Relaxed point defects in GaTiSbO6 (P42nm)

Each is one defect in a periodic cell, named by the atoms that it adds and removes. Nearby atoms may have rearranged, and its site needn't be the most stable one. Unless it was free, the lattice is the bulk crystal's, which may come from another functional.

O in place of one Ti atom (Ga10O61Sb10Ti9, charge -1, atomic moments summing to 0.9 μB), loosely relaxed in r2SCAN:
90
Lattice="0 4.6016 9.058 9.2033 4.6016 0 -4.6016 9.2033 0" pbc="T T T"
O 6.075 3.239 0.038
Ga 4.606 4.61 0.006
O 6.017 7.786 0.013
Sb -2.297 6.859 1.425
O -3.657 10.181 1.362
Sb 2.28 2.295 1.484
O 3.696 3.699 1.518
O -0.904 3.752 1.508
O 0.865 5.536 1.527
O 5.456 5.516 1.525
Sb 2.283 6.917 1.508
Sb 6.941 6.872 1.547
O -0.947 8.309 1.512
O 3.684 8.321 1.503
O 0.857 10.068 1.51
O 5.482 10.096 1.477
Sb 2.251 11.43 1.533
O 3.919 12.777 1.556
O 4.606 13.149 2.739
O 5.81 12.351 2.924
O 1.398 3.25 2.998
Ti 0.015 4.564 2.991
Ti 4.594 4.609 2.994
O 3.191 6.004 3.005
O 7.753 6.031 3.035
O -1.482 6.073 3.019
O 1.375 7.828 3.006
O 5.96 7.86 2.999
Ti -0.068 9.187 3.001
Ti 4.611 9.171 2.982
O -1.385 10.611 2.991
O 3.184 10.579 3.02
O 1.394 12.407 2.998
O 0.872 5.532 4.502
O 5.473 5.496 4.515
Ga 2.287 6.916 4.509
Ga 6.936 6.865 4.491
O -0.937 8.307 4.52
O 3.71 8.312 4.509
O 8.301 8.347 4.51
O 0.872 10.09 4.498
O 5.481 10.123 4.516
Ga -2.335 11.462 4.509
Ga 2.27 11.469 4.534
O -0.914 12.898 4.508
O -3.611 10.125 4.592
Ga 6.91 11.459 4.595
O 3.573 12.826 4.685
Sb 4.639 13.835 5.946
Sb 0.002 4.623 6.038
O 3.197 6.028 6.027
O 1.418 7.825 6.032
O 6.031 7.819 6.039
Sb 0.008 9.205 6.047
Sb 4.614 9.206 6.036
Sb -0.018 13.81 6.034
O -1.406 5.996 6.082
O -1.356 10.63 6.071
O 3.165 10.555 6.075
O -3.186 12.443 6.054
O 1.358 12.379 6.069
O 6.012 12.369 6.06
O 3.209 15.243 6.068
O 0.934 5.554 7.497
Ti 2.335 6.93 7.525
O -0.902 8.289 7.539
O 3.742 8.29 7.544
O 0.914 10.116 7.539
O 5.503 10.114 7.549
Ti -2.322 11.502 7.473
Ti 2.323 11.53 7.512
O -0.92 12.924 7.54
O 3.71 12.912 7.507
O 0.92 14.732 7.525
O 5.518 14.708 7.536
Ti 2.335 16.121 7.504
O 8.335 8.32 7.572
Ti 6.879 11.526 7.566
Ga 0.105 4.716 9.04
O 1.447 7.87 9
Ga 0.021 9.216 9.038
O -1.383 10.596 8.996
O 3.185 10.617 9.044
O 7.782 10.576 9.048
O -3.179 12.397 9.001
O 1.395 12.412 9.036
Ga -0.01 13.809 9.024
Ga 4.598 13.796 9.013
O -1.356 15.251 8.997
O 3.192 15.217 9.054

O in place of one Ti atom (Ga10O61Sb10Ti9, charge -3, atomic moments summing to 0.9 μB), loosely relaxed in r2SCAN:
90
Lattice="0 4.6016 9.058 9.2033 4.6016 0 -4.6016 9.2033 0" pbc="T T T"
O -1.39 6.015 0.007
Ga 0.044 9.218 0
Ga 4.603 13.79 0.114
O -0.9 3.746 1.441
Sb 6.889 6.936 1.392
O -3.56 10.076 1.362
O 3.641 12.899 1.416
Sb 2.296 2.262 1.499
O 3.706 3.703 1.532
O 0.925 5.485 1.52
O 5.544 5.476 1.514
Sb -2.304 6.921 1.537
Sb 2.322 6.877 1.519
O -0.843 8.313 1.508
O 3.742 8.266 1.515
O 5.522 10.033 1.494
O 0.957 10.104 1.527
Sb 2.351 11.549 1.508
O 8.292 6.201 2.634
O 1.429 3.216 2.995
Ti -0.005 4.539 2.991
Ti 4.639 4.574 3.01
O -1.323 5.928 2.99
O 3.232 5.973 3.014
O 6.074 7.731 3.006
O 1.422 7.794 3.013
Ti 0.004 9.216 2.982
Ti 4.613 9.229 2.972
O -1.326 10.61 3.006
O 3.227 10.554 3.001
O 6.06 12.329 3.023
O 1.365 12.368 3.032
O 2.941 14.673 3.521
O 0.906 5.467 4.513
Ga -2.296 6.923 4.46
Ga 2.308 6.876 4.522
O -0.839 8.315 4.512
O 3.729 8.267 4.502
O 8.323 8.261 4.539
O 5.519 10.036 4.508
O 0.947 10.097 4.514
Ga -2.311 11.461 4.531
Ga 2.321 11.497 4.535
O -0.911 12.878 4.519
O 5.404 5.502 4.574
Ga 6.845 6.93 4.63
O -3.632 10.193 4.607
O 3.665 12.766 4.627
Sb 4.623 13.811 5.892
O -1.386 5.992 5.999
O 1.426 7.796 6.038
Sb 0.044 9.216 6.04
Sb 4.591 9.183 6.034
O 6.033 12.378 6.016
Sb 0.022 4.588 6.061
O 3.172 5.983 6.059
O 5.989 7.797 6.083
O -1.329 10.629 6.081
O 3.18 10.551 6.073
O -3.149 12.441 6.099
O 1.361 12.368 6.088
Sb -0.051 13.764 6.074
O 3.183 15.205 6.122
Ti 6.924 11.488 7.441
O 0.902 5.522 7.546
O -0.892 8.301 7.517
O 3.694 8.291 7.53
O 8.293 8.295 7.541
O 5.513 10.097 7.522
Ti -2.327 11.458 7.541
Ti 2.347 11.541 7.517
O 3.717 12.883 7.493
O 0.913 14.684 7.531
O 5.52 14.682 7.508
Ti 2.289 6.888 7.556
O 0.938 10.109 7.553
O -0.911 12.891 7.594
Ti 2.333 16.076 7.563
O 7.789 10.635 8.947
O 1.443 7.84 9.014
O 5.952 7.751 9.022
Ga 0.024 9.235 9.033
Ga 4.602 9.168 9.045
O 3.23 10.599 9.048
O -3.198 12.343 9.029
O 5.978 12.406 8.972
Ga 4.598 13.792 8.993
O 3.189 15.151 9.025
O -1.314 15.258 9.003
O 1.445 12.397 9.052

O in place of one Ti atom (Ga10O61Sb10Ti9, charge +1, atomic moments summing to 0.8 μB), loosely relaxed in r2SCAN:
90
Lattice="0 4.6016 9.058 9.2033 4.6016 0 -4.6016 9.2033 0" pbc="T T T"
O 6.074 3.231 0.035
Ga 4.61 4.621 0.002
O 3.224 10.656 0.033
O -3.683 10.134 1.393
Sb 2.3 2.303 1.506
O -0.894 3.726 1.503
O 3.718 3.697 1.527
O 0.885 5.51 1.516
O 5.501 5.507 1.516
Sb -2.333 6.892 1.486
Sb 2.288 6.908 1.504
Sb 6.943 6.885 1.516
O -0.932 8.29 1.497
O 3.691 8.31 1.51
O 0.804 10.023 1.506
O 5.487 10.081 1.509
Sb 2.159 11.356 1.528
O 3.808 12.96 1.702
O 4.397 13.481 2.695
O 1.399 3.22 3.014
Ti 0.004 4.594 2.979
Ti 4.605 4.642 2.984
O -1.421 6.013 3.004
O 3.207 6.003 3.002
O 7.818 6.025 3.024
O 1.376 7.809 3.007
O 5.997 7.807 3.003
Ti -0.094 9.121 3.018
Ti 4.614 9.168 2.986
O -1.412 10.588 3.019
O 3.195 10.59 2.993
O 1.403 12.402 2.991
O 5.996 12.396 3.016
O 0.896 5.513 4.49
O 5.508 5.503 4.512
Ga 2.296 6.913 4.514
Ga 6.922 6.881 4.508
O -0.914 8.283 4.536
O 3.71 8.304 4.508
O 8.295 8.324 4.496
O 0.868 10.088 4.492
O 5.487 10.085 4.507
Ga 2.264 11.458 4.525
Ga 6.873 11.468 4.53
Ga -2.238 11.574 4.517
O -0.865 12.928 4.509
O -3.634 10.165 4.577
O 3.635 12.837 4.564
Sb -0.003 4.616 6.002
O -1.416 6.003 6.049
O 3.223 6.031 6.038
O 1.426 7.824 6.042
Sb 0.01 9.203 6.042
Sb 4.607 9.203 6.035
O -1.4 10.606 6.047
O -3.201 12.413 6.037
O 6.01 12.412 6.03
Sb 0.019 13.825 6.044
Sb 4.574 13.77 6.01
O 3.237 15.234 6.041
O 6.027 7.802 6.062
O 3.185 10.586 6.054
O 1.397 12.395 6.056
O 0.94 5.547 7.461
Ti 2.344 6.936 7.511
O -0.907 8.293 7.536
O 0.902 10.114 7.542
O 5.511 10.116 7.537
Ti -2.327 11.478 7.508
Ti 2.297 11.5 7.531
Ti 6.902 11.509 7.533
O -0.924 12.904 7.516
O 3.685 12.9 7.544
O 5.496 14.694 7.525
Ti 2.335 16.135 7.519
O 3.731 8.3 7.554
O 8.327 8.326 7.551
O 0.938 14.723 7.552
Ga 0.123 4.723 8.955
O 1.421 7.822 9.028
Ga -0.001 9.214 9.043
O -1.423 10.612 9.022
O 3.192 10.607 9.044
O 7.8 10.568 9.035
O -3.249 12.387 9.031
O 1.389 12.392 9.033
Ga -0.041 13.769 9.021
Ga 4.614 13.794 9.043
O -1.394 15.221 9.02
O 6.025 12.384 9.05

O in place of one Sb atom (Ga10O61Sb9Ti10, charge +1, atomic moments summing to 1.7 μB), loosely relaxed in r2SCAN:
90
Lattice="0 4.6016 9.058 9.2033 4.6016 0 -4.6016 9.2033 0" pbc="T T T"
O 5.989 3.199 0.034
Ga 9.189 4.619 0.032
O 3.191 10.614 0.022
Ga 4.598 9.203 0.095
Sb 2.283 2.275 1.487
O -0.894 3.696 1.518
O 3.683 3.716 1.498
O 0.891 5.495 1.481
O 5.495 5.483 1.51
Sb -2.293 6.905 1.486
Sb 2.291 6.898 1.488
Sb 6.932 6.863 1.454
O -0.88 8.305 1.493
O 3.68 8.306 1.543
O -3.683 10.081 1.5
O 0.929 10.105 1.529
O 5.495 10.111 1.546
O 3.713 12.906 1.519
Sb 2.345 11.517 1.56
O 5.994 7.798 2.945
O 1.423 3.229 2.991
Ti 0.004 4.599 2.989
Ti 4.589 4.589 2.961
O -1.376 5.983 2.981
O 3.207 5.988 2.989
O 7.814 6.001 3.009
O 1.392 7.795 3.001
Ti 0.012 9.2 2.978
Ti 4.621 9.179 3.011
O -1.342 10.626 2.987
O 3.209 10.558 3.046
O 1.368 12.385 3.027
O 6.019 12.38 3.002
Ti 4.625 13.79 3.155
O -3.607 10.177 4.325
O 3.634 12.831 4.34
Ga 6.886 6.931 4.431
O 0.903 5.473 4.5
O 5.552 5.501 4.495
Ga -2.289 6.883 4.516
Ga 2.294 6.888 4.508
O -0.89 8.302 4.475
O 3.723 8.272 4.524
O 8.323 8.259 4.509
O 5.528 10.033 4.51
O 0.897 10.085 4.525
Ga -2.254 11.532 4.507
Ga 2.286 11.465 4.542
O -0.876 12.931 4.518
Sb -0.016 4.604 6.041
O -1.372 5.984 6.015
O 3.204 6.008 6.031
O 6.081 7.716 6.026
O 1.397 7.791 6.042
Sb -0.031 9.171 6.015
Sb 4.623 9.168 6.038
O 6.053 12.317 6.006
O -3.197 12.404 6.04
Sb 0.033 13.856 6.014
O -1.401 10.614 6.054
O 3.214 10.599 6.073
O 1.398 12.407 6.057
O 3.325 15.084 6.26
O 4.304 14.096 6.598
Ti 6.785 11.601 7.425
O 0.931 5.479 7.54
Ti 2.28 6.882 7.518
O -0.913 8.302 7.53
O 3.717 8.267 7.53
O 8.294 8.283 7.549
O 0.896 10.101 7.527
O 5.533 10.053 7.53
Ti 2.21 11.431 7.474
Ti -2.241 11.615 7.475
O -0.888 12.921 7.522
O 3.715 13.084 7.532
O 0.918 14.729 7.54
O 5.337 14.676 7.532
Ti 2.258 16.192 7.643
O 1.408 7.801 9.014
Ga -0.035 9.172 9.048
Ga 4.575 9.222 9.035
O -1.458 10.572 8.993
O 7.813 10.596 9.019
O 3.229 10.673 8.992
O -3.202 12.368 9.005
O 1.424 12.415 9.009
O 5.975 12.406 9.042
O -1.383 15.212 9.024
Ga 0.037 13.839 9.056

O in place of one Sb atom (Ga10O61Sb9Ti10, charge -1), loosely relaxed in r2SCAN:
90
Lattice="0 4.6016 9.058 9.2033 4.6016 0 -4.6016 9.2033 0" pbc="T T T"
O 6.001 3.2 0.024
O 3.148 5.936 0.017
O 1.351 7.77 0.018
Ga 4.5 9.105 0.018
Ga 0.061 9.219 0.025
Ga 9.189 4.639 0.057
Sb 6.936 6.867 1.441
Sb 2.284 2.239 1.493
O -0.885 3.698 1.489
O 3.7 3.668 1.511
O 0.86 5.482 1.514
O 5.482 5.491 1.503
Sb -2.332 6.898 1.497
Sb 2.266 6.868 1.506
O -0.903 8.298 1.525
O -3.69 10.073 1.517
O 0.926 10.105 1.538
O 5.45 10.096 1.473
O 3.721 12.894 1.532
O 3.671 8.266 1.561
Sb 2.35 11.507 1.557
Ti 4.598 4.57 2.95
O 5.998 7.825 2.918
O 1.427 3.228 2.987
Ti -0.006 4.572 2.982
O -1.408 5.958 2.98
O 3.193 5.959 3.004
O 7.791 6.019 2.999
O 1.388 7.784 3.022
Ti -0.004 9.181 3.006
Ti 4.606 9.196 2.985
O 3.193 10.533 3.033
O -1.367 10.602 3.014
O 1.351 12.375 3.008
O 6.007 12.371 3.019
Ti 4.566 13.754 3.217
O 3.615 12.84 4.347
Ga 6.863 6.963 4.399
O -3.66 10.226 4.421
O 0.898 5.472 4.497
O 5.552 5.513 4.483
Ga -2.29 6.888 4.515
Ga 2.307 6.871 4.52
O 3.736 8.249 4.512
O -0.868 8.308 4.513
O 8.323 8.259 4.52
O 5.514 10.031 4.5
O 0.894 10.096 4.522
Ga -2.267 11.537 4.518
O -0.869 12.924 4.521
Ga 2.304 11.482 4.553
Sb -0.008 4.617 6.045
O -1.389 5.965 6.008
O 3.22 5.984 6.044
O 6.077 7.728 6.023
O 1.419 7.778 6.046
Sb 4.606 9.179 6.03
O 3.196 10.56 6.039
O 6.065 12.318 6.003
O 1.404 12.41 6.045
Sb 0.069 13.847 6.007
Sb 0.011 9.205 6.056
O -1.412 10.619 6.068
O -3.183 12.435 6.06
O 3.425 15.196 6.16
O 4.561 14.473 6.267
Ti 6.783 11.608 7.41
O 5.27 14.814 7.37
O 0.926 5.493 7.545
Ti 2.287 6.886 7.528
O 3.729 8.243 7.524
O -0.908 8.284 7.53
O 0.89 10.101 7.55
O 5.501 10.058 7.537
Ti -2.181 11.64 7.504
Ti 2.396 11.571 7.516
O -0.86 12.937 7.53
O 0.973 14.717 7.525
O 8.298 8.295 7.555
Ti 2.266 16.219 7.64
O 3.624 12.801 7.722
O 1.431 7.784 9.027
Ga -0.001 9.198 9.019
Ga 4.551 9.218 9.039
O -1.465 10.591 9.002
O 7.8 10.58 9.017
O -3.198 12.389 9.007
O 5.992 12.432 9.028
O -1.362 15.187 9.03
O 3.184 15.202 9.055

O in place of one Sb atom (Ga10O61Sb9Ti10, charge -3), loosely relaxed in r2SCAN:
90
Lattice="0 4.6016 9.058 9.2033 4.6016 0 -4.6016 9.2033 0" pbc="T T T"
O 5.969 3.197 0.003
O 3.178 5.942 0.012
O 1.341 7.76 0.012
O 6.011 7.817 -0.001
Ga 0.013 9.205 0.011
Ga 4.58 13.814 0.049
Sb 2.256 2.248 1.522
O -0.881 3.703 1.51
O 3.648 3.681 1.536
O 0.889 5.468 1.538
O 5.494 5.487 1.535
Sb -2.336 6.905 1.512
Sb 2.289 6.877 1.488
Sb 6.941 6.868 1.485
O -0.918 8.306 1.53
O 3.688 8.282 1.514
O -3.7 10.064 1.542
O 0.901 10.085 1.53
O 5.471 10.098 1.462
Sb 2.308 11.523 1.473
O 3.718 12.897 1.558
O 1.374 3.163 3.046
Ti -0.016 4.577 3.008
Ti 4.59 4.581 2.967
O -1.402 5.976 2.997
O 3.189 5.983 2.999
O 7.833 6.027 3.044
O 1.375 7.781 3.002
O 6.002 7.813 2.961
Ti 0.003 9.185 3.003
Ti 4.569 9.19 2.958
O 3.168 10.547 2.963
O -1.402 10.582 3.037
O 1.327 12.367 2.982
O 6.021 12.398 3.036
Ti 4.54 13.726 3.233
O 3.608 12.824 4.332
O 0.908 5.479 4.508
O 5.441 5.521 4.462
Ga 2.305 6.883 4.512
Ga 6.84 6.945 4.505
O -0.868 8.307 4.527
O 3.68 8.3 4.485
O 8.322 8.299 4.52
O 0.915 10.073 4.501
O 5.476 10.074 4.455
Ga 2.278 11.491 4.505
Ga 6.911 11.473 4.538
O -0.896 12.935 4.517
Ga -2.245 11.543 4.551
O -3.481 9.995 4.757
O -1.37 5.963 6.028
O 3.202 5.997 6.046
O 1.406 7.767 6.042
O 5.943 7.867 6.009
Sb 4.579 9.232 6.021
O 3.168 10.589 6.009
O 6.04 12.247 6.019
O 1.38 12.396 6.025
Sb 0.041 13.829 6.031
O 4.957 14.667 6.028
O 2.895 15.24 6.021
Sb 0.003 4.601 6.063
Sb 0.032 9.206 6.063
O -1.271 10.7 6.053
O -3.146 12.448 6.068
O 5.718 14.624 7.335
Ti 6.777 11.597 7.435
Ti 2.348 16.044 7.446
Ti 2.306 6.895 7.536
O -0.913 8.304 7.533
O 3.665 8.287 7.524
Ti -2.213 11.546 7.512
Ti 2.422 11.615 7.511
O -0.893 12.935 7.543
O 0.927 5.499 7.564
O 8.328 8.269 7.55
O 0.93 10.078 7.558
O 5.459 10.105 7.557
O 0.865 14.718 7.575
O 3.631 12.837 7.685
O 1.397 7.775 9.048
Ga 0.017 9.205 9.032
Ga 4.59 9.167 9.047
O -1.419 10.605 9.047
O 7.8 10.579 9.049
O -3.199 12.381 9.023
Ga 4.597 13.778 8.954
O 3.226 15.207 9.015
O -1.399 15.202 9.055

O in place of one Sb atom (Ga10O61Sb9Ti10, charge -5), loosely relaxed in r2SCAN:
90
Lattice="0 4.6016 9.058 9.2033 4.6016 0 -4.6016 9.2033 0" pbc="T T T"
O -1.352 6.049 0.038
O 7.821 5.992 -0.001
O 6.076 7.844 0.04
O -3.17 7.862 0.029
Ga 4.713 9.303 0.001
Ga 4.592 13.82 0.075
Sb 2.322 6.909 1.405
Sb 2.289 2.275 1.508
O -0.846 3.709 1.525
O 3.694 3.693 1.524
O 0.911 5.509 1.528
O 5.494 5.517 1.532
Sb -2.296 6.945 1.517
Sb 6.962 6.88 1.503
O -0.9 8.347 1.529
O 0.919 10.109 1.493
Sb 2.307 11.572 1.461
O 3.728 8.293 1.6
O -3.702 10.112 1.559
O 5.52 10.133 1.559
O 3.711 12.921 1.567
O 1.43 3.256 2.991
Ti 0.018 4.605 2.991
Ti 4.582 4.618 2.976
O -1.363 6.016 3.003
O 3.192 5.996 2.966
O 7.787 6.001 3.046
O 1.404 7.8 2.957
O 6.031 7.829 2.99
Ti 0.023 9.203 2.966
Ti 4.589 9.203 2.991
O -1.332 10.629 2.994
O 3.174 10.573 2.956
O 1.341 12.397 2.98
O 6.032 12.401 3.049
Ti 4.642 13.831 3.275
O -3.629 10.177 4.36
O 0.92 5.509 4.512
O 5.463 5.505 4.501
Ga -2.258 6.899 4.544
Ga 2.3 6.905 4.478
Ga 6.889 6.932 4.524
O -0.832 8.308 4.507
O 3.721 8.273 4.481
O 8.33 8.348 4.489
O 0.892 10.062 4.473
O 5.492 10.107 4.5
Ga 2.227 11.426 4.468
Ga -2.303 11.505 4.523
O 3.582 12.775 4.512
O -0.943 12.942 4.482
O -1.357 5.973 6.038
O 3.2 6.019 6.022
O 1.414 7.792 6.028
O 5.989 7.854 6.018
Sb 4.602 9.206 6.027
O 3.099 10.436 5.959
O -1.376 10.635 6.02
O 1.247 12.304 5.954
O -3.183 12.435 6.029
O 6.179 12.372 6.036
O 3.701 12.891 5.985
Sb -0.02 13.783 6.034
O 3.168 15.374 6.011
Sb 0.015 4.604 6.06
Sb 0.019 9.236 6.061
Ti 2.555 11.746 7.332
Ti 2.443 16.018 7.431
Ti 2.305 6.907 7.514
O 3.707 8.263 7.524
O 0.941 10.121 7.52
O 5.452 10.16 7.528
Ti -2.393 11.413 7.521
Ti 6.81 11.641 7.46
O -0.935 12.952 7.54
O 0.945 14.688 7.503
O 0.938 5.521 7.558
O -0.869 8.319 7.563
O 8.342 8.316 7.577
O 5.601 14.798 7.694
O 3.671 12.814 8.08
O 1.425 7.802 9.038
O 5.98 7.835 9.031
Ga 4.601 9.202 9.038
Ga 0.061 9.276 9.026
O 3.167 10.504 9.029
O 1.335 12.373 9.023
Ga 0.023 13.793 9.014
O -1.381 15.219 9.038
O 3.233 15.247 9.055

O in place of one Sb atom (Ga10O61Sb9Ti10, charge -2, atomic moments summing to 0.9 μB), loosely relaxed in r2SCAN:
90
Lattice="0 4.6016 9.058 9.2033 4.6016 0 -4.6016 9.2033 0" pbc="T T T"
O 5.972 3.199 0.003
Ga 9.182 4.638 0.028
O 3.178 5.946 0.017
O 1.352 7.766 0.018
Ga 4.51 9.113 0.004
Ga 0.04 9.216 0.024
Sb 2.261 2.238 1.532
O -0.884 3.713 1.504
O 3.654 3.674 1.548
O 0.878 5.464 1.53
O 5.492 5.505 1.529
Sb -2.346 6.903 1.506
Sb 2.274 6.861 1.502
Sb 6.932 6.89 1.483
O -0.926 8.301 1.522
O -3.695 10.059 1.516
O 0.887 10.084 1.543
O 5.46 10.095 1.475
Sb 2.283 11.511 1.475
O 3.704 12.891 1.533
O 3.675 8.263 1.556
Ti -0.021 4.576 3.007
Ti 4.605 4.594 2.954
O -1.409 5.976 2.987
O 3.188 5.974 3.009
O 7.833 6.027 3.022
O 1.367 7.775 3.01
O 6.005 7.827 2.966
Ti -0.009 9.16 3.012
Ti 4.573 9.2 2.995
O 3.165 10.548 2.963
O 1.331 12.372 2.984
O 6.005 12.408 3.032
O 1.37 3.151 3.058
O -1.425 10.568 3.064
Ti 4.476 13.694 3.136
O 3.604 12.819 4.311
O 0.913 5.484 4.501
O 5.486 5.528 4.459
Ga 2.311 6.879 4.521
Ga 6.87 6.946 4.501
O -0.876 8.305 4.533
O 3.681 8.3 4.496
O 8.321 8.315 4.516
O 0.9 10.078 4.507
O 5.476 10.075 4.474
Ga 2.273 11.481 4.509
Ga 6.915 11.465 4.521
Ga -2.194 11.598 4.545
O -0.859 12.95 4.526
O -3.651 10.133 4.803
O -1.369 5.966 6.023
O 1.413 7.769 6.047
O 5.951 7.846 6.016
Sb 4.581 9.218 6.036
O 3.178 10.592 6.016
O 6.075 12.232 6.021
O 1.396 12.406 6.03
Sb 0.079 13.86 6.023
O 5.04 14.258 6.025
O 3.032 15.312 6.017
Sb 0.013 4.616 6.056
O 3.222 5.998 6.053
Sb 0.033 9.199 6.066
O -1.327 10.667 6.05
O -3.135 12.465 6.051
O 5.553 14.741 7.198
Ti 2.385 16.059 7.443
Ti 2.312 6.9 7.543
O -0.919 8.304 7.534
O 3.667 8.29 7.536
Ti -2.167 11.621 7.505
Ti 2.426 11.61 7.517
Ti 6.797 11.567 7.451
O -0.869 12.939 7.536
O 0.936 5.508 7.555
O 8.331 8.297 7.552
O 0.914 10.092 7.556
O 5.465 10.102 7.561
O 0.909 14.71 7.572
O 3.641 12.839 7.696
Ga 0.014 9.202 9.026
O -1.444 10.604 9.019
O -3.214 12.366 9.001
O 6 12.444 9.045
O 3.224 15.199 9.029
O 1.408 7.775 9.054
Ga 4.593 9.164 9.052
O 7.795 10.592 9.054
O -1.386 15.199 9.057

O in place of one Sb atom (Ga10O61Sb9Ti10, charge -4, atomic moments summing to 0.9 μB), loosely relaxed in r2SCAN:
90
Lattice="0 4.6016 9.058 9.2033 4.6016 0 -4.6016 9.2033 0" pbc="T T T"
O 3.157 5.904 0.031
O -1.364 6.035 0.038
O 1.324 7.744 0.029
O 6.026 7.814 0.027
O -3.169 7.857 0.023
Ga 4.576 13.807 0.037
Sb 2.317 2.315 1.506
O -0.863 3.705 1.53
O 3.714 3.712 1.531
O 0.896 5.506 1.544
O 5.5 5.508 1.541
Sb -2.31 6.921 1.513
Sb 2.307 6.895 1.494
Sb 6.949 6.882 1.499
O -0.909 8.338 1.549
O -3.682 10.131 1.514
O 0.925 10.094 1.505
O 5.492 10.113 1.543
Sb 2.316 11.56 1.47
O 3.72 12.918 1.532
O 3.712 8.286 1.561
O 1.454 3.286 2.986
Ti 0.011 4.603 3.003
Ti 4.618 4.62 2.997
O -1.382 6.001 3.006
O 3.206 5.993 3.017
O 7.804 6.01 3.035
O 1.401 7.806 3.006
O 6.011 7.815 2.993
Ti 0.013 9.214 2.972
Ti 4.59 9.208 2.982
O 3.168 10.567 2.976
O -1.302 10.656 2.984
O 1.352 12.387 2.999
O 6.025 12.407 3.035
Ti 4.74 13.93 3.131
O -3.565 10.231 4.276
O 3.602 12.788 4.315
O 0.914 5.51 4.518
O 5.477 5.501 4.516
Ga -2.266 6.894 4.538
Ga 2.302 6.909 4.519
Ga 6.893 6.936 4.529
O -0.86 8.308 4.508
O 3.695 8.308 4.506
O 8.328 8.331 4.497
O 0.888 10.064 4.518
O 5.49 10.1 4.491
Ga 2.219 11.415 4.508
Ga -2.265 11.544 4.534
O -0.891 12.925 4.517
O 3.987 13.185 5.564
O -1.364 5.971 6.04
O 3.208 6.015 6.045
O 5.98 7.849 6.024
Sb 4.604 9.218 6.036
O -1.38 10.629 6.035
O 3.185 10.584 6.012
O 6.122 12.327 6.036
O -3.18 12.436 6.037
O 1.397 12.385 6.016
O 3.126 15.32 6.02
Sb 0.012 4.602 6.057
O 1.398 7.79 6.051
Sb -0.017 9.208 6.069
Sb 0.005 13.786 6.066
Ti 2.422 16.01 7.444
Ti 2.303 6.901 7.525
O 3.682 8.293 7.527
O 0.915 10.095 7.537
Ti -2.426 11.389 7.526
Ti 2.417 11.605 7.523
Ti 6.795 11.612 7.464
O -0.909 12.919 7.55
O 0.926 14.7 7.544
O 0.931 5.517 7.559
O -0.902 8.306 7.571
O 8.334 8.297 7.56
O 5.466 10.132 7.555
O 5.572 14.77 7.699
O 3.607 12.784 7.883
O 1.421 7.813 9.045
O 5.985 7.82 9.042
Ga 4.612 9.183 9.05
Ga 0.026 9.251 9.046
Ga 0.004 13.787 9.036
Ga 4.631 13.83 9.015
O -1.38 15.227 9.045
O 7.816 10.597 9.057
O 3.212 15.214 9.051

Ga in place of one O atom (Ga11O59Sb10Ti10, charge +1), loosely relaxed in r2SCAN:
90
Lattice="0 4.6016 9.058 9.2033 4.6016 0 -4.6016 9.2033 0" pbc="T T T"
Ga 0.154 4.598 0.021
Ga 4.536 4.573 0.014
O -1.335 5.994 0.026
O 3.172 5.999 0.003
O 1.374 7.795 0.016
Ga 0.055 9.255 0.022
Ga 4.32 9.158 0.105
Sb 2.286 2.258 1.495
O -0.9 3.708 1.486
O 3.664 3.7 1.524
O 0.902 5.481 1.545
O 5.463 5.525 1.507
Sb -2.297 6.903 1.525
Sb 2.269 6.883 1.532
Sb 6.899 6.897 1.508
O -0.916 8.33 1.513
O -3.696 10.074 1.458
O 0.934 10.107 1.537
O 5.479 10.091 1.487
Sb 2.293 11.566 1.5
O 3.693 12.933 1.462
O 3.636 8.298 1.603
O 1.4 3.21 2.982
Ti -0.014 4.555 2.991
Ti 4.568 4.605 2.972
O -1.398 5.987 3.015
O 3.185 5.988 3.023
O 7.786 6.018 3.003
O 1.341 7.782 3.024
O 5.985 7.853 2.977
Ti 0.009 9.202 2.99
Ti 4.61 9.269 3.024
O -1.345 10.619 2.985
O 3.22 10.65 2.994
O 1.38 12.441 3.01
O 5.98 12.378 3.004
Ti 4.591 13.818 3.017
O -3.646 10.133 4.3
O 0.911 5.466 4.502
O 5.485 5.538 4.463
Ga -2.301 6.932 4.506
Ga 2.27 6.896 4.518
Ga 6.848 6.953 4.493
O -0.91 8.343 4.526
O 3.639 8.326 4.483
O 8.285 8.306 4.496
O 0.904 10.12 4.51
O 5.474 10.109 4.527
Ga -2.258 11.484 4.476
Ga 2.305 11.544 4.512
O -0.895 12.916 4.535
O 3.708 12.937 4.498
Sb 0.001 4.587 6.003
O -1.363 5.987 5.988
O 3.213 6.019 6.033
O 5.925 7.842 6.012
Sb 0.019 9.236 6.028
Sb 4.51 9.194 6.013
O 3.183 10.637 6.048
O -3.261 12.336 5.992
O 1.404 12.426 6.043
Sb 0.059 13.861 6.001
Sb 4.608 13.908 6.011
O 3.06 15.293 6.035
O 1.349 7.767 6.071
O -1.441 10.609 6.094
O 6.068 12.306 6.109
Ti 6.866 11.243 7.443
O 0.958 5.423 7.518
Ti 2.317 6.872 7.515
O 3.637 8.304 7.538
O 8.267 8.34 7.518
O 0.915 10.1 7.542
O 5.459 10.053 7.546
Ti 2.316 11.556 7.536
Ti -2.264 11.824 7.475
O -0.841 12.958 7.538
O 0.903 14.739 7.544
Ti 2.256 16.158 7.483
O -0.991 8.368 7.578
O 3.628 12.901 7.629
Ga -2.554 9.406 8.044
O 1.401 7.756 9.019
O 5.952 7.819 9.044
Ga 9.182 9.211 9.047
O 7.783 10.618 9.028
O -3.206 12.357 9.024
O 5.989 12.44 9.015
O -1.379 15.21 9.027
O 3.177 15.258 9.014
